Relaxed point defects in La5Nd3O12 (I213)

Each is one defect in a periodic cell, named by the atoms that it adds and removes. Nearby atoms may have rearranged, and its site needn't be the most stable one. Unless it was free, the lattice is the bulk crystal's, which may come from another functional.

One O vacancy (La20Nd12O47, charge +2), loosely relaxed in r2SCAN:
79
Lattice="0 0 -11.2853 0 11.2853 0 11.2853 0 0" pbc="T T T"
Nd 8.469 0.33 -11.284
La 8.459 5.934 -11.263
La 5.616 2.837 -10.926
Nd 0.014 8.462 -10.936
O 1.658 7.008 -10.098
O 9.596 9.909 -10.114
O 3.976 1.357 -10
O 7.31 4.277 -10.007
O 10.004 1.661 -9.939
O 1.272 3.97 -9.912
O 6.86 7.317 -9.924
O 4.461 9.628 -9.923
O 7.022 1.176 -9.603
O 4.275 4.457 -9.615
O 9.893 6.924 -9.608
O 1.368 10.014 -9.638
La 11.001 0.019 -8.513
La 8.446 2.81 -8.459
La 0.319 5.646 -8.474
Nd 5.986 5.63 -8.481
La 2.826 8.438 -8.54
La 8.443 8.5 -8.487
Nd 5.311 0.006 -8.448
La 2.856 2.855 -8.431
O 1.373 1.279 -7.317
O 9.911 4.383 -7.312
O 4.301 6.884 -7.294
O 10.049 9.654 -7.05
O 6.999 10.082 -7.116
O 4.428 1.642 -6.996
O 6.847 3.966 -7.016
O 1.274 7.314 -7.021
O 9.653 1.395 -6.86
O 7.298 7.011 -6.913
O 3.958 9.882 -6.924
O 1.675 4.295 -6.836
La 5.56 8.384 -6.073
Nd 0.028 2.852 -5.982
Nd 8.592 11.07 -5.736
La 2.794 0.312 -5.646
La 8.456 5.304 -5.64
Nd 2.81 5.971 -5.641
Nd 5.635 2.804 -5.316
La 11.282 8.455 -5.345
O 4.004 4.295 -4.452
O 7.244 1.211 -4.402
O 1.63 9.9 -4.377
O 1.187 1.656 -4.287
O 10.087 3.969 -4.276
O 9.592 7.022 -4.347
O 4.455 7.388 -4.258
O 4.246 1.286 -3.954
O 7.022 4.316 -3.976
O 1.378 6.833 -3.994
O 9.812 10.085 -3.999
La 8.519 2.785 -2.855
La 2.764 2.88 -2.866
Nd 0.318 0.006 -2.826
La 5.341 5.623 -2.816
Nd 10.974 5.606 -2.837
La 2.767 8.431 -2.78
La 5.889 0.155 -2.697
La 8.641 8.436 -2.678
O 9.903 1.196 -1.664
O 1.366 4.448 -1.661
O 7.06 6.933 -1.692
O 4.267 10.027 -1.686
O 6.873 1.697 -1.351
O 4.376 3.961 -1.373
O 10.102 7.306 -1.371
O 1.174 9.618 -1.379
O 7.279 9.939 -1.357
O 1.662 1.364 -1.296
O 9.612 4.263 -1.288
O 4.005 7.013 -1.21
Nd 5.644 8.469 -0.352
La 0.011 2.821 -0.321
Nd 2.825 5.311 -0.006
La 2.809 10.968 -0.008

One O vacancy (La20Nd12O47), relaxed in r2SCAN:
79
Lattice="0 0 -11.2853 0 11.2853 0 11.2853 0 0" pbc="T T T"
La 8.455 5.955 -11.277
Nd 11.28 8.461 -10.955
La 5.636 2.812 -10.949
O 1.654 7.009 -10.09
O 9.625 9.916 -10.086
O 3.977 1.36 -9.98
O 7.3 4.258 -9.993
O 4.398 9.582 -9.952
O 10.016 1.673 -9.907
O 1.263 3.978 -9.926
O 6.831 7.293 -9.916
O 7.021 1.174 -9.653
O 4.252 4.451 -9.638
O 9.908 6.906 -9.619
O 1.361 10.017 -9.619
La 10.959 0 -8.466
La 2.791 2.87 -8.508
La 0.308 5.646 -8.466
La 2.839 8.435 -8.494
La 8.434 8.481 -8.496
Nd 5.402 11.199 -8.546
La 8.399 2.772 -8.402
Nd 5.965 5.632 -8.446
O 1.406 1.265 -7.318
O 9.915 4.363 -7.316
O 4.268 6.851 -7.302
O 7.024 10.059 -7.31
O 6.88 4.034 -6.957
O 1.256 7.305 -7.013
O 10.017 9.614 -7.014
O 1.66 4.272 -6.866
O 7.309 7.024 -6.909
O 3.972 9.934 -6.933
O 9.635 1.362 -6.836
Nd 0.006 2.819 -5.981
La 5.637 8.472 -5.966
Nd 2.827 5.965 -5.653
La 2.792 0.273 -5.627
La 8.481 5.335 -5.645
Nd 8.457 10.957 -5.645
Nd 5.701 2.86 -5.269
La 11.279 8.461 -5.323
O 7.327 1.382 -4.412
O 4 4.283 -4.431
O 9.628 7.025 -4.368
O 1.676 9.91 -4.374
O 1.202 1.65 -4.278
O 10.108 3.984 -4.275
O 4.371 7.316 -4.272
O 6.91 9.621 -4.271
O 4.275 1.275 -4.038
O 7.038 4.388 -3.958
O 1.373 6.836 -3.983
O 9.917 10.09 -3.979
La 2.8 2.847 -2.863
Nd 0.331 0.002 -2.82
La 5.963 0.011 -2.83
La 8.508 2.794 -2.845
La 5.324 5.646 -2.821
Nd 10.958 5.645 -2.818
La 2.792 8.421 -2.788
La 8.495 8.498 -2.79
O 9.929 1.203 -1.663
O 1.374 4.437 -1.674
O 7.018 6.912 -1.666
O 4.268 10.019 -1.684
O 6.912 1.676 -1.374
O 4.375 3.967 -1.375
O 10.079 7.304 -1.365
O 1.196 9.621 -1.37
O 1.676 1.374 -1.272
O 9.62 4.272 -1.262
O 3.985 7.008 -1.209
O 7.304 9.923 -1.212
La 11.279 2.819 -0.329
Nd 5.648 8.463 -0.342
Nd 8.471 0.329 -0.009
Nd 2.821 5.32 -0.018
La 2.817 10.957 0

One O vacancy (La20Nd12O47, charge -2), relaxed in r2SCAN:
79
Lattice="0 0 -11.2853 0 11.2853 0 11.2853 0 0" pbc="T T T"
La 8.445 5.948 -11.265
La 2.791 10.968 -11.262
Nd 8.414 0.301 -11.242
Nd 11.278 8.462 -10.956
La 5.637 2.821 -10.947
O 1.642 7.021 -10.091
O 9.67 9.928 -10.094
O 4.053 1.328 -10.008
O 7.303 4.266 -9.981
O 4.265 9.543 -9.974
O 9.981 1.679 -9.905
O 1.23 4.065 -9.94
O 6.799 7.225 -9.91
O 4.237 4.44 -9.704
O 7.029 1.284 -9.622
O 9.889 6.921 -9.641
O 1.335 9.988 -9.599
Nd 5.48 11.117 -8.65
La 10.98 0.015 -8.484
La 2.773 2.79 -8.541
La 0.292 5.65 -8.463
La 2.822 8.43 -8.487
La 8.371 8.522 -8.547
La 8.415 2.79 -8.4
Nd 5.916 5.574 -8.417
O 1.407 1.25 -7.263
O 9.908 4.377 -7.302
O 4.261 6.863 -7.301
O 7.024 10.062 -7.245
O 1.254 7.289 -7
O 10.028 9.617 -7.016
O 6.937 4.022 -6.937
O 1.571 4.28 -6.871
O 7.285 7.013 -6.909
O 3.97 9.903 -6.924
O 9.642 1.363 -6.832
Nd 0.008 2.816 -5.966
La 5.632 8.466 -5.967
Nd 2.846 5.904 -5.685
La 2.83 0.271 -5.648
La 8.481 5.347 -5.647
Nd 8.471 10.955 -5.648
Nd 5.671 2.914 -5.281
La 0.009 8.456 -5.337
O 7.342 1.39 -4.422
O 3.998 4.308 -4.35
O 9.649 7.019 -4.375
O 1.689 9.912 -4.384
O 1.207 1.652 -4.273
O 10.102 3.98 -4.261
O 4.378 7.312 -4.27
O 6.916 9.609 -4.277
O 4.291 1.289 -4.061
O 1.392 6.823 -3.974
O 9.932 10.081 -3.988
O 7.032 4.414 -3.946
La 2.81 2.843 -2.853
Nd 0.334 0.004 -2.823
La 5.977 0.015 -2.846
La 8.508 2.783 -2.831
Nd 10.97 5.636 -2.81
La 5.322 5.67 -2.79
La 2.814 8.426 -2.787
La 8.504 8.495 -2.802
O 9.924 1.184 -1.664
O 1.377 4.423 -1.677
O 4.284 10.049 -1.696
O 7.03 6.932 -1.65
O 6.911 1.677 -1.373
O 4.377 3.981 -1.378
O 10.088 7.294 -1.374
O 1.199 9.62 -1.376
O 1.678 1.369 -1.31
O 7.341 9.936 -1.312
O 9.621 4.261 -1.248
O 3.985 7.039 -1.195
La 0.018 2.784 -0.289
Nd 5.696 8.539 -0.291
Nd 2.813 5.338 -0.015

One O vacancy (La20Nd12O47, charge -1, atomic moments summing to 0.4 μB), loosely relaxed in r2SCAN:
79
Lattice="0 0 -11.2853 0 11.2853 0 11.2853 0 0" pbc="T T T"
La 8.469 5.938 -11.274
La 5.59 2.769 -11.008
Nd 0.011 8.479 -10.961
O 1.658 7.016 -10.101
O 9.631 9.92 -10.091
O 7.315 4.254 -10.019
O 3.933 1.359 -9.928
O 10.012 1.677 -9.906
O 1.27 3.979 -9.911
O 6.846 7.303 -9.925
O 4.457 9.621 -9.926
O 7.006 1.17 -9.611
O 4.263 4.435 -9.637
O 9.912 6.927 -9.61
O 1.373 10.019 -9.617
La 10.979 0.004 -8.479
La 0.31 5.641 -8.471
Nd 5.977 5.621 -8.498
La 2.847 8.437 -8.523
La 8.422 8.504 -8.508
La 8.412 2.803 -8.44
La 2.856 2.861 -8.42
Nd 5.299 11.277 -8.448
O 1.364 1.276 -7.312
O 9.896 4.384 -7.318
O 4.261 6.81 -7.324
O 6.998 10.07 -7.231
O 4.446 1.662 -7.006
O 6.837 3.985 -7.014
O 7.307 6.999 -6.992
O 1.257 7.313 -7.028
O 10.016 9.635 -7.029
O 3.943 9.892 -6.939
O 9.618 1.374 -6.832
O 1.637 4.275 -6.844
Nd 0.005 2.836 -5.965
La 5.598 8.379 -6.017
Nd 8.483 11.013 -5.671
La 2.822 0.315 -5.646
La 8.438 5.379 -5.615
Nd 2.802 5.956 -5.638
Nd 5.653 2.817 -5.314
La 11.277 8.461 -5.331
O 3.999 4.272 -4.45
O 7.308 1.36 -4.43
O 9.686 7.007 -4.351
O 1.638 9.915 -4.389
O 1.201 1.657 -4.271
O 10.099 3.997 -4.284
O 4.305 7.305 -4.331
O 4.269 1.275 -4.034
O 7.029 4.351 -3.975
O 1.368 6.839 -3.989
O 9.844 10.085 -3.991
La 8.523 2.782 -2.868
La 5.364 5.697 -2.869
Nd 0.32 0.001 -2.825
La 2.865 2.812 -2.793
Nd 10.984 5.625 -2.824
La 2.795 8.436 -2.813
La 5.827 0.146 -2.666
La 8.536 8.459 -2.735
O 9.934 1.194 -1.664
O 4.265 9.963 -1.684
O 1.393 4.431 -1.65
O 7.047 6.902 -1.608
O 4.415 4.058 -1.378
O 10.1 7.279 -1.363
O 1.193 9.623 -1.385
O 1.611 1.359 -1.269
O 7.032 1.743 -1.333
O 9.639 4.267 -1.275
O 3.984 7.026 -1.223
O 7.285 9.939 -1.227
La 0.007 2.822 -0.322
Nd 5.648 8.463 -0.35
Nd 8.477 0.343 -0.007
Nd 2.84 5.324 -0.018
La 2.864 11.01 -0.04

One O vacancy (La20Nd12O47, charge +1, atomic moments summing to 0.3 μB), relaxed in r2SCAN:
79
Lattice="0 0 -11.2853 0 11.2853 0 11.2853 0 0" pbc="T T T"
La 8.459 5.947 -11.276
La 5.624 2.826 -10.954
Nd 0.005 8.465 -10.95
O 1.657 7.009 -10.099
O 9.61 9.915 -10.104
O 3.969 1.366 -10.011
O 7.306 4.271 -10.017
O 10.01 1.669 -9.926
O 1.271 3.969 -9.921
O 6.843 7.307 -9.928
O 4.447 9.622 -9.929
O 7.011 1.188 -9.617
O 4.273 4.449 -9.629
O 9.901 6.919 -9.616
O 1.368 10.013 -9.633
La 10.981 0.006 -8.495
La 8.43 2.803 -8.451
La 0.315 5.639 -8.476
Nd 5.979 5.632 -8.479
La 2.835 8.432 -8.526
La 8.428 8.498 -8.504
Nd 5.305 11.283 -8.464
La 2.852 2.855 -8.435
O 1.37 1.272 -7.323
O 9.906 4.376 -7.317
O 4.279 6.854 -7.311
O 6.999 10.081 -7.217
O 4.435 1.649 -7.008
O 6.84 3.973 -7.016
O 1.261 7.311 -7.026
O 10.026 9.635 -7.04
O 9.629 1.376 -6.851
O 7.294 7.014 -6.926
O 3.956 9.893 -6.931
O 1.66 4.281 -6.847
La 5.573 8.404 -6.05
Nd 0.013 2.836 -5.985
La 2.806 0.317 -5.65
Nd 8.535 11.024 -5.712
La 8.454 5.32 -5.645
Nd 2.808 5.973 -5.647
Nd 5.638 2.811 -5.316
La 11.278 8.459 -5.338
O 3.987 4.279 -4.456
O 7.276 1.295 -4.424
O 9.605 7.02 -4.356
O 1.642 9.908 -4.385
O 1.192 1.66 -4.287
O 10.088 3.978 -4.284
O 4.385 7.326 -4.296
O 4.259 1.275 -3.964
O 7.019 4.346 -3.982
O 1.366 6.839 -3.992
O 9.846 10.089 -3.993
La 8.509 2.785 -2.864
La 2.779 2.866 -2.864
Nd 0.323 0.004 -2.83
La 5.33 5.64 -2.834
Nd 10.959 5.623 -2.833
La 2.784 8.435 -2.803
La 5.909 0.096 -2.745
La 8.59 8.457 -2.705
O 9.91 1.196 -1.667
O 1.367 4.445 -1.669
O 7.041 6.918 -1.679
O 4.269 10.033 -1.682
O 6.901 1.687 -1.366
O 4.376 3.973 -1.382
O 10.093 7.303 -1.371
O 1.187 9.619 -1.382
O 1.662 1.367 -1.289
O 9.612 4.266 -1.283
O 7.295 9.931 -1.273
O 3.991 7.015 -1.219
Nd 5.644 8.467 -0.353
La 0.003 2.821 -0.328
Nd 8.465 0.334 -0.003
Nd 2.822 5.311 -0.012
La 2.817 10.97 -0.011
